Relaxed structures: I41md NbAs(103) on R-3c LaAlO3(11-20)

3 cells of NbAs(103) on 2 of LaAlO3(11-20), with [33-1] along [1-102]; the film is strained by +3.1% and −3.4% in the plane and −0.2% along its normal. The learned potential PET-MAD placed the film on the substrate, for up to three pairs of terminations. DFT then relaxed up to 6 Å on each side of the interface, with the rest of the substrate held and the rest of the film rigid, and the same atoms of each slab alone.

The strained slab of I41md NbAs(103) alone (30 As and 30 Nb atoms), relaxed in r2SCAN+rVV10:
60
Lattice="5.3191 7.5582 0 -5.3598 7.5582 0 0 0 25.6" pbc="T T F"
As -0.514 5.701 7.037
As 3.046 5.701 7.037
As 1.246 13.259 7.037
As -4.077 9.046 7.631
As -0.517 9.046 7.631
As 3.042 9.046 7.631
Nb -2.292 4.057 7.913
Nb 1.268 4.057 7.913
Nb -0.533 11.615 7.913
Nb -2.295 7.213 8.365
Nb 1.264 7.213 8.365
Nb 4.824 7.213 8.365
As -0.51 3.587 9.71
As -2.31 11.146 9.71
As 1.249 11.146 9.71
As -4.074 6.796 10.272
As -0.515 6.796 10.272
As 3.045 6.796 10.272
Nb 3.032 9.35 10.285
Nb -4.087 9.35 10.285
Nb -0.528 9.35 10.285
Nb -2.292 5.003 10.977
Nb 1.267 5.003 10.977
Nb -0.533 12.561 10.977
As -0.506 1.38 12.199
As -2.306 8.938 12.199
As 1.254 8.938 12.199
As -0.513 4.572 12.874
As 3.047 4.572 12.874
Nb -4.081 7.151 12.885
Nb -0.521 7.151 12.885
Nb 3.039 7.151 12.885
As 1.247 12.13 12.874
Nb 1.271 2.766 13.539
Nb -0.529 10.324 13.539
Nb 3.031 10.324 13.539
As -2.301 6.757 14.801
As 1.259 6.757 14.801
As -0.542 14.316 14.801
As -0.508 2.311 15.414
As -2.308 9.869 15.414
As 1.251 9.869 15.414
Nb -0.517 4.937 15.469
Nb 3.042 4.937 15.469
Nb 1.242 12.495 15.469
Nb -4.082 8.059 16.298
Nb -0.523 8.059 16.298
Nb 3.037 8.059 16.298
As -2.296 4.388 17.379
As 1.264 4.388 17.379
As -0.536 11.947 17.379
Nb -0.514 2.68 17.861
Nb -2.314 10.238 17.861
Nb 1.245 10.238 17.861
Nb -4.077 6.002 18.203
Nb -0.517 6.002 18.203
Nb 3.042 6.002 18.203
As -2.296 7.842 18.477
As 1.263 7.842 18.477
As 4.823 7.842 18.477

The interface (28 Al, 30 As, 28 La, 30 Nb and 84 O atoms), relaxed in r2SCAN+rVV10:
200
Lattice="5.3191 7.5582 0 -5.3598 7.5582 0 0 0 44.8" pbc="T T F"
O 1.631 3.772 6.811
O -3.703 7.579 6.767
O 1.637 7.579 6.767
O 1.61 11.33 6.811
O -0.18 5.679 7.614
O -0.201 13.237 7.614
La -2.744 5.682 7.736
La 2.596 5.682 7.736
O -0.112 1.883 7.781
O -0.133 9.441 7.781
La -2.757 9.454 7.754
La 2.583 9.454 7.754
Al 0.139 3.81 7.881
Al -5.19 7.535 7.859
Al 0.149 7.535 7.859
Al 0.118 11.368 7.881
O -1.428 3.824 8.964
O -1.378 7.517 9.042
O 3.961 7.517 9.042
O -1.448 11.382 8.964
O -4.096 7.45 9.284
O 1.243 7.45 9.284
O 1.189 3.871 9.352
O 1.169 11.429 9.352
O -2.713 9.449 10.355
O 2.627 9.449 10.355
La -0.02 1.877 10.482
Al -2.672 3.773 10.478
La -0.058 5.689 10.506
Al -2.695 7.564 10.479
Al 2.644 7.564 10.479
La -0.04 9.436 10.482
Al -2.692 11.331 10.478
La -0.078 13.247 10.506
O -2.629 5.666 10.598
O 2.71 5.666 10.598
O -1.248 3.672 11.722
O -1.268 11.23 11.722
O -4.027 7.651 11.832
O -1.364 7.658 11.826
O 1.312 7.651 11.832
O 3.975 7.658 11.826
O 1.436 3.693 11.942
O 1.416 11.251 11.942
O -0.015 5.669 13.006
O -0.036 13.227 13.006
Al 0 0 13.156
Al -0.01 3.779 13.156
La -2.685 5.669 13.156
La 2.654 5.669 13.156
Al -0.02 7.558 13.156
La -2.695 9.448 13.156
La 2.644 9.448 13.156
Al -0.03 11.337 13.156
O -0.005 1.89 13.307
O -0.025 9.448 13.307
O -1.42 3.885 14.419
O -3.95 7.452 14.419
O 1.39 7.452 14.419
O -1.441 11.444 14.419
O 1.249 3.885 14.569
O -1.28 7.452 14.569
O 4.06 7.452 14.569
O 1.229 11.444 14.569
O -2.695 9.448 15.681
O 2.644 9.448 15.681
La -0.005 1.89 15.831
Al -2.68 3.779 15.831
Al 2.659 3.779 15.831
La -0.015 5.669 15.831
Al -2.69 7.558 15.831
Al 2.649 7.558 15.831
La -0.025 9.448 15.831
La -0.036 13.227 15.831
O -2.685 5.669 15.982
O 2.654 5.669 15.982
O -1.27 3.673 17.093
O -4.1 7.665 17.093
O 1.239 7.665 17.093
O -1.29 11.231 17.093
O 1.4 3.673 17.244
O -1.431 7.665 17.244
O 3.909 7.665 17.244
O 1.38 11.231 17.244
O -0.015 5.669 18.356
O -0.036 13.227 18.356
Al 0 0 18.506
Al -0.01 3.779 18.506
La -2.685 5.669 18.506
La 2.654 5.669 18.506
Al -0.02 7.558 18.506
La -2.695 9.448 18.506
La 2.644 9.448 18.506
Al -0.03 11.337 18.506
O -0.005 1.89 18.657
O -0.025 9.448 18.657
O -3.883 7.46 19.69
O 1.456 7.463 19.692
O -1.386 3.886 19.825
O -1.408 11.439 19.811
O 1.282 3.874 19.899
O 1.246 11.423 19.91
O -1.231 7.449 19.98
O 4.112 7.468 19.982
O 2.681 9.451 21.014
O -2.627 9.437 21.052
La -0.038 13.224 21.132
La -0.064 1.944 21.189
La -0.029 5.647 21.181
Al -2.704 7.559 21.176
Al 2.638 7.584 21.191
La -0.043 9.464 21.164
Al -2.694 11.329 21.199
Al 2.637 11.322 21.221
O -2.723 5.664 21.308
O 2.679 5.683 21.322
O 1.097 7.614 22.225
O -4.223 7.694 22.242
O 1.374 3.674 22.523
O -1.323 3.743 22.611
O 1.378 11.192 22.578
O -1.364 11.259 22.572
O -1.532 7.537 22.784
O 3.793 7.719 22.799
O -0.101 13.237 23.612
Al -5.267 7.606 23.719
Al 0.117 7.578 23.733
Al 0.032 11.295 23.737
Al 0.158 3.776 23.827
O -0.013 5.648 23.788
La 2.653 5.712 23.846
La -2.778 5.661 23.868
O -0.176 9.416 23.938
O -0.084 1.948 24.008
La -2.741 9.386 24.023
La 2.62 9.5 24.304
O 1.633 7.589 24.744
O -3.828 7.513 24.772
O 1.71 3.8 25.144
O 1.057 11.415 25.214
As -1.218 13.274 26.629
As 0.462 5.859 26.799
As -2.812 5.816 26.887
Nb 2.214 4.019 27.15
As 4.161 9.061 27.248
Nb 0.713 11.569 27.194
As -2.917 9.01 27.304
As 0.64 9.013 27.326
Nb -1.154 4.081 27.598
Nb -4.759 7.21 27.955
Nb 2.407 7.19 27.988
Nb -1.131 7.303 28.138
As -1.177 11.204 29.121
As 0.667 3.626 29.291
As 2.339 11.18 29.296
Nb -1.164 1.83 29.889
As -2.993 6.833 29.93
As 0.665 6.825 29.946
As 4.181 6.836 29.883
Nb -2.924 9.407 29.899
Nb 0.575 9.402 29.924
Nb -1.164 5.038 30.59
Nb 2.429 5.017 30.582
Nb 0.567 12.578 30.576
As 0.625 1.423 31.817
As -1.175 8.982 31.817
As 2.385 8.982 31.817
As -2.942 4.615 32.492
As 0.618 4.615 32.492
Nb -2.95 7.195 32.503
Nb 0.61 7.195 32.503
Nb 4.169 7.195 32.503
As -1.182 12.174 32.492
Nb -1.157 2.809 33.156
Nb -2.958 10.367 33.156
Nb 0.602 10.367 33.156
As -4.73 6.801 34.419
As -1.17 6.801 34.419
As 2.389 6.801 34.419
As 0.622 2.354 35.032
As -1.178 9.913 35.032
As 2.382 9.913 35.032
Nb -2.946 4.98 35.087
Nb 0.613 4.98 35.087
Nb -1.187 12.538 35.087
Nb -2.951 8.102 35.916
Nb 0.608 8.102 35.916
Nb 4.168 8.102 35.916
As -1.165 4.432 36.996
As 2.395 4.432 36.996
As 0.595 11.99 36.996
Nb 0.617 2.723 37.479
Nb -1.184 10.281 37.479
Nb 2.376 10.281 37.479
Nb -2.946 6.045 37.821
Nb 0.613 6.045 37.821
Nb 4.173 6.045 37.821
As -4.725 7.885 38.094
As -1.166 7.885 38.094
As 2.394 7.885 38.094

The interface (28 Al, 30 As, 28 La, 30 Nb and 84 O atoms), relaxed in r2SCAN+rVV10:
200
Lattice="5.3191 7.5582 0 -5.3598 7.5582 0 0 0 44.8" pbc="T T F"
O -1.704 3.759 6.774
O -3.671 7.579 6.772
O 1.669 7.579 6.772
O -1.724 11.317 6.774
La -2.686 5.67 7.713
O -0.015 5.668 7.668
La 2.654 5.67 7.713
O -0.036 13.226 7.668
O -0.003 1.89 7.8
O -0.024 9.448 7.8
La -2.694 9.451 7.758
La 2.645 9.451 7.758
Al -0.229 3.799 7.862
Al -5.141 7.539 7.862
Al 0.199 7.539 7.862
Al -0.25 11.357 7.862
O 1.404 3.832 8.927
O -1.435 7.505 8.922
O 3.905 7.505 8.922
O 1.383 11.39 8.927
O -1.219 3.844 9.352
O -4.151 7.489 9.35
O 1.188 7.489 9.35
O -1.239 11.403 9.352
O -2.695 9.447 10.36
O 2.645 9.447 10.36
La -0.006 1.892 10.482
Al -2.665 3.772 10.478
La -0.016 5.67 10.496
Al -2.705 7.566 10.476
Al 2.634 7.566 10.476
La -0.026 9.45 10.482
Al -2.685 11.33 10.478
La -0.036 13.229 10.496
O -2.683 5.67 10.582
O 2.656 5.67 10.582
O 1.286 3.697 11.773
O -1.315 7.64 11.77
O 4.024 7.64 11.77
O 1.266 11.255 11.773
O -1.396 3.671 11.879
O -3.972 7.663 11.88
O 1.367 7.663 11.88
O -1.417 11.23 11.879
O -0.015 5.669 13.004
O -0.036 13.227 13.004
Al 0 0 13.155
Al -0.01 3.779 13.155
La -2.685 5.669 13.155
La 2.654 5.669 13.155
Al -0.02 7.558 13.155
La -2.695 9.448 13.155
La 2.644 9.448 13.155
Al -0.03 11.337 13.155
O -0.005 1.89 13.305
O -0.025 9.448 13.305
O -1.42 3.885 14.417
O -3.95 7.452 14.417
O 1.39 7.452 14.417
O -1.441 11.444 14.417
O 1.249 3.885 14.567
O -1.28 7.452 14.567
O 4.06 7.452 14.567
O 1.229 11.444 14.567
O -2.695 9.448 15.679
O 2.644 9.448 15.679
La -0.005 1.89 15.83
Al -2.68 3.779 15.83
Al 2.659 3.779 15.83
La -0.015 5.669 15.83
Al -2.69 7.558 15.83
Al 2.649 7.558 15.83
La -0.025 9.448 15.83
La -0.036 13.227 15.83
O -2.685 5.669 15.98
O 2.654 5.669 15.98
O -1.27 3.673 17.092
O -4.1 7.665 17.092
O 1.239 7.665 17.092
O -1.29 11.231 17.092
O 1.4 3.673 17.242
O -1.431 7.665 17.242
O 3.909 7.665 17.242
O 1.38 11.231 17.242
O -0.015 5.669 18.354
O -0.036 13.227 18.354
Al 0 0 18.505
Al -0.01 3.779 18.505
La -2.685 5.669 18.505
La 2.654 5.669 18.505
Al -0.02 7.558 18.505
La -2.695 9.448 18.505
La 2.644 9.448 18.505
Al -0.03 11.337 18.505
O -0.005 1.89 18.655
O -0.025 9.448 18.655
O 1.343 3.888 19.83
O -1.421 7.44 19.763
O 3.921 7.441 19.762
O 1.334 11.444 19.82
O -1.32 3.873 19.894
O -4.079 7.475 19.912
O 1.268 7.474 19.902
O -1.332 11.418 19.905
O -2.71 9.456 21.047
O 2.658 9.447 21.067
La 0.014 1.891 21.181
Al 2.635 3.771 21.211
La -0.019 5.685 21.159
Al -2.662 7.574 21.187
Al 2.684 7.553 21.173
La -0.014 9.471 21.178
Al 2.622 11.341 21.205
La -0.027 13.217 21.166
O -2.691 5.679 21.325
O 2.66 5.656 21.307
O 4.157 7.603 22.264
O -1.175 7.661 22.25
O 1.258 3.714 22.442
O 1.223 11.248 22.404
O -1.459 3.731 22.735
O 1.455 7.622 22.74
O -3.887 7.652 22.773
O -1.478 11.231 22.809
O -0.023 5.711 23.718
Al -0.205 7.61 23.745
O -0.003 13.194 23.704
Al 0.063 3.777 23.761
Al 5.153 7.558 23.754
Al 0.148 11.3 23.836
O -0.031 1.883 23.889
La -2.702 5.712 23.888
La 2.632 5.672 23.865
O 0.044 9.443 23.974
La 2.661 9.393 24.013
La -2.757 9.477 24.158
O 3.694 7.496 24.794
O -1.713 7.598 24.756
O 1.645 11.353 25.094
O 1.164 3.825 25.192
As 0.5 13.487 26.674
As -1.192 5.619 26.752
As 2.43 5.837 26.865
Nb 2.168 11.575 27.149
Nb 0.734 3.973 27.174
As 0.652 1.41 27.267
As 2.353 8.997 27.275
As -1.172 9.103 27.27
Nb -1.17 11.69 27.52
Nb -2.919 7.2 27.996
Nb 0.551 7.204 27.972
Nb 4.179 7.279 28.102
As -1.172 3.609 29.119
As 2.365 3.623 29.256
As 0.619 11.198 29.261
Nb 0.599 1.827 29.887
As -4.694 6.821 29.917
As -1.175 6.828 29.897
As 2.339 6.826 29.92
Nb -1.194 9.391 29.89
Nb 2.381 9.396 29.875
Nb -2.933 5.004 30.565
Nb 0.581 4.997 30.558
Nb -1.197 12.597 30.565
As -2.969 8.971 31.8
As 0.591 8.971 31.8
As 4.151 8.971 31.8
As -1.176 4.604 32.475
As 2.384 4.604 32.475
Nb -4.743 7.184 32.486
Nb -1.184 7.184 32.486
Nb 2.376 7.184 32.486
As 0.584 12.162 32.475
Nb 0.609 2.798 33.14
Nb -1.191 10.356 33.14
Nb 2.368 10.356 33.14
As -2.964 6.79 34.402
As 0.596 6.79 34.402
As 4.155 6.79 34.402
As -1.171 2.343 35.015
As -2.971 9.902 35.015
As 0.588 9.902 35.015
Nb -1.18 4.969 35.07
Nb 2.38 4.969 35.07
Nb 0.579 12.527 35.07
Nb -4.745 8.091 35.899
Nb -1.185 8.091 35.899
Nb 2.374 8.091 35.899
As -2.958 4.421 36.98
As 0.601 4.421 36.98
As -1.199 11.979 36.98
Nb -1.177 2.712 37.462
Nb -2.977 10.27 37.462
Nb 0.582 10.27 37.462
Nb -1.18 6.034 37.804
Nb 2.38 6.034 37.804
Nb 0.579 13.592 37.804
As -2.959 7.874 38.078
As 0.601 7.874 38.078
As 4.16 7.874 38.078
